Relaxed structures: Pm-3m CoGa(110) on Fm-3m VN(100)

3 cells of CoGa(110) on 4 of VN(100), with [1-10] along [001]; the film is strained by +2.2% and −3.6% in the plane and +1.2% along its normal. The learned potential PET-MAD placed the film on the substrate, for up to three pairs of terminations. DFT then relaxed up to 6 Å on each side of the interface, with the rest of the substrate held and the rest of the film rigid, and the same atoms of each slab alone.

The interface (18 Co, 18 Ga, 24 N and 24 V atoms), relaxed in r2SCAN+rVV10:
84
Lattice="2.8987 2.8987 0 -5.7975 5.7975 0 0 0 36" pbc="T T F"
N -2.894 2.902 6.543
N 0.005 2.902 6.543
N -5.793 5.801 6.543
N -2.894 5.801 6.543
V -1.449 1.45 6.792
V 1.45 1.45 6.792
V -4.348 4.349 6.792
V -1.449 4.349 6.792
V 0.002 2.895 8.593
V -2.897 5.794 8.593
V 0.002 5.794 8.593
V -2.897 8.693 8.593
N -1.445 1.447 8.704
N -4.344 4.346 8.704
N -1.445 4.346 8.704
N -4.344 7.245 8.704
N 0 0 10.739
V -1.449 1.449 10.739
V 1.449 1.449 10.739
N -2.899 2.899 10.739
N 0 2.899 10.739
V -4.348 4.348 10.739
V -1.449 4.348 10.739
N -2.899 5.798 10.739
N 1.308 1.417 12.734
V -2.682 2.917 12.698
N 1.43 4.199 12.697
N -4.205 4.369 12.746
N -1.428 4.489 12.748
V -2.914 8.466 12.713
V -0.221 2.873 12.778
V -2.871 6.002 12.78
V -1.437 1.595 14.647
V -1.451 4.317 14.738
V -4.246 7.207 14.678
N -0.001 0.031 14.771
N 0.06 2.919 14.781
N -2.875 5.793 14.844
N -0.028 5.811 14.775
V -1.489 7.26 14.78
N -1.438 1.457 16.639
V -0.03 2.841 16.749
V -2.903 2.938 16.766
N -4.337 4.346 16.817
V -5.75 5.753 16.767
N -1.451 4.355 16.888
N -4.328 7.235 16.879
V -2.891 5.793 17.308
Co 1.128 1.836 18.697
Co -1.025 4.027 18.704
Ga 1.453 4.332 19.16
Ga -3.373 3.377 19.41
Co -2.907 5.773 19.4
Ga -2.412 8.201 19.406
Ga -0.117 2.772 21.174
Ga -1.986 4.673 21.335
Ga -4.011 6.698 21.332
Co 2.253 3.28 21.395
Co 0.392 5.137 21.395
Co -1.545 7.14 21.415
Co 0.828 1.798 23.374
Co -1.09 3.714 23.375
Ga 1.32 4.207 23.397
Co -3.02 5.665 23.376
Ga -0.598 6.137 23.388
Ga -2.547 8.086 23.388
Ga -0.128 2.76 25.415
Co 2.288 3.242 25.394
Ga -2.061 4.692 25.415
Co 0.355 5.174 25.394
Ga -3.994 6.625 25.415
Co -1.577 7.107 25.394
Co 0.837 1.792 27.397
Co -1.095 3.725 27.397
Ga 1.32 4.209 27.424
Co -3.028 5.657 27.397
Ga -0.612 6.142 27.424
Ga -2.545 8.074 27.424
Co 2.291 3.248 29.335
Co 0.359 5.181 29.335
Co -1.574 7.113 29.335
Ga -0.123 2.765 29.615
Ga -2.056 4.697 29.615
Ga -3.988 6.63 29.615

The strained slab of Pm-3m CoGa(110) alone (18 Co and 18 Ga atoms), relaxed in r2SCAN+rVV10:
36
Lattice="2.8987 2.8987 0 -5.7975 5.7975 0 0 0 24" pbc="T T F"
Ga 1.421 4.213 6.783
Ga -0.512 6.146 6.782
Ga -2.443 8.078 6.783
Co 0.937 1.799 7.062
Co -0.997 3.731 7.063
Co -2.928 5.663 7.063
Ga -0.036 2.757 8.975
Co 2.379 3.24 9.004
Ga -1.969 4.691 8.975
Co 0.448 5.173 9.001
Ga -3.902 6.623 8.975
Co -1.485 7.105 9.004
Co 0.929 1.788 11.007
Co -1.004 3.719 11.006
Ga 1.412 4.205 10.982
Co -2.936 5.653 11.007
Ga -0.52 6.136 10.983
Ga -2.453 8.069 10.982
Ga -0.038 2.753 13.018
Co 2.378 3.236 12.996
Ga -1.971 4.686 13.018
Co 0.446 5.168 12.996
Ga -3.903 6.618 13.018
Co -1.487 7.101 12.996
Co 0.927 1.786 15
Co -1.005 3.719 15
Ga 1.41 4.203 15.027
Co -2.938 5.651 15
Ga -0.522 6.136 15.027
Ga -2.455 8.068 15.027
Co 2.382 3.242 16.938
Co 0.449 5.175 16.938
Co -1.484 7.107 16.938
Ga -0.033 2.759 17.218
Ga -1.966 4.691 17.218
Ga -3.898 6.624 17.218
